Relaxed structures: Im-3m Fe(111) on Fm-3m Fe3Si(111)

1 cell of Fe(111) on 1 of Fe3Si(111), with [01-1] along [10-1]; the film is strained by −1.8% and −1.8% in the plane and +1.9% along its normal. The learned potential PET-MAD placed the film on the substrate, for up to three pairs of terminations. DFT then relaxed up to 6 Å on each side of the interface, with the rest of the substrate held and the rest of the film rigid, and the same atoms of each slab alone.

The interface (26 Fe and 4 Si atoms), relaxed in r2SCAN+rVV10:
30
Lattice="3.9658 0 0 -1.9829 3.4345 0 0 0 38.4" pbc="T T F"
Si 1.983 1.145 7.284
Fe 0 2.29 8.093
Fe 0 0 8.903
Fe 1.983 1.145 9.712
Si 0 2.29 10.522
Fe 0 0 11.331
Fe 1.983 1.145 12.141
Fe 0 2.29 12.95
Si 0 0 13.76
Fe 1.981 1.146 14.572
Fe -0.002 2.291 15.364
Fe 3.962 0.002 16.165
Si 1.978 1.147 17.002
Fe -0.004 2.291 17.802
Fe 3.961 0.001 18.569
Fe 1.979 1.144 19.455
Fe -0.005 2.288 20.252
Fe 1.978 3.432 21.082
Fe 1.979 1.142 21.927
Fe -0.004 2.286 22.744
Fe 1.98 3.43 23.578
Fe 1.98 1.14 24.418
Fe -0.003 2.284 25.254
Fe 1.98 3.429 26.074
Fe 1.98 1.139 26.914
Fe -0.003 2.284 27.754
Fe 1.98 3.429 28.595
Fe 1.98 1.139 29.435
Fe -0.003 2.284 30.275
Fe 1.98 3.429 31.115

The slab of Fm-3m Fe3Si(111) alone (12 Fe and 4 Si atoms), relaxed in r2SCAN+rVV10:
16
Lattice="3.9658 0 0 -1.9829 3.4345 0 0 0 25.6" pbc="T T F"
Si 1.983 1.145 6.729
Fe 0 2.29 7.538
Fe 0 0 8.348
Fe 1.983 1.145 9.157
Si 0 2.29 9.967
Fe 0 0 10.776
Fe 1.983 1.145 11.586
Fe 0 2.29 12.395
Si 0 0 13.205
Fe 1.976 1.145 14.007
Fe -0.009 2.291 14.833
Fe 3.955 0.004 15.633
Si 1.968 1.147 16.391
Fe -0.012 2.287 17.417
Fe 1.971 3.431 17.983
Fe 1.97 1.156 18.874

The strained slab of Im-3m Fe(111) alone (14 Fe atoms), relaxed in r2SCAN+rVV10:
14
Lattice="3.9658 0 0 -1.9829 3.4345 0 0 0 24" pbc="T T F"
Fe -0.005 2.285 6.678
Fe 1.979 3.429 7.485
Fe 1.98 1.139 8.151
Fe -0.003 2.284 9.1
Fe 1.98 3.429 9.932
Fe 1.981 1.139 10.754
Fe -0.002 2.284 11.61
Fe 1.981 3.429 12.42
Fe 1.981 1.139 13.26
Fe -0.002 2.284 14.101
Fe 1.981 3.429 14.941
Fe 1.981 1.139 15.781
Fe -0.002 2.284 16.621
Fe 1.981 3.429 17.462

The interface (26 Fe and 4 Si atoms), relaxed in r2SCAN+rVV10:
30
Lattice="3.9658 0 0 -1.9829 3.4345 0 0 0 38.4" pbc="T T F"
Fe 0 0 7.253
Si 1.983 1.145 8.063
Fe 0 2.29 8.873
Fe 0 0 9.682
Fe 1.983 1.145 10.492
Si 0 2.29 11.301
Fe 0 0 12.111
Fe 1.983 1.145 12.92
Fe 0 2.29 13.73
Si -1.982 3.434 14.538
Fe 1.983 1.145 15.346
Fe 0.002 2.289 16.156
Fe -1.981 3.433 16.963
Si 1.984 1.144 17.782
Fe 0.002 2.288 18.602
Fe -1.981 3.433 19.372
Fe 1.985 1.143 20.257
Fe 0.002 2.288 21.068
Fe -1.98 3.432 21.891
Fe 1.986 1.142 22.749
Fe 0.003 2.287 23.564
Fe -1.978 3.43 24.41
Fe 1.987 1.141 25.256
Fe 0.005 2.286 26.071
Fe -1.978 3.43 26.911
Fe 1.988 1.141 27.751
Fe 0.005 2.286 28.592
Fe -1.978 3.43 29.432
Fe 1.988 1.141 30.272
Fe 0.005 2.286 31.112

The slab of Fm-3m Fe3Si(111) alone (12 Fe and 4 Si atoms), relaxed in r2SCAN+rVV10:
16
Lattice="3.9658 0 0 -1.9829 3.4345 0 0 0 25.6" pbc="T T F"
Fe 0 0 6.729
Si 1.983 1.145 7.538
Fe 0 2.29 8.348
Fe 0 0 9.157
Fe 1.983 1.145 9.967
Si 0 2.29 10.776
Fe 0 0 11.586
Fe 1.983 1.145 12.395
Fe 0 2.29 13.205
Si -1.982 3.434 14.031
Fe 1.983 1.145 14.832
Fe 0 2.289 15.603
Fe 0 0 16.465
Si 1.982 1.145 17.292
Fe -0.001 2.29 17.993
Fe 3.965 0 18.771
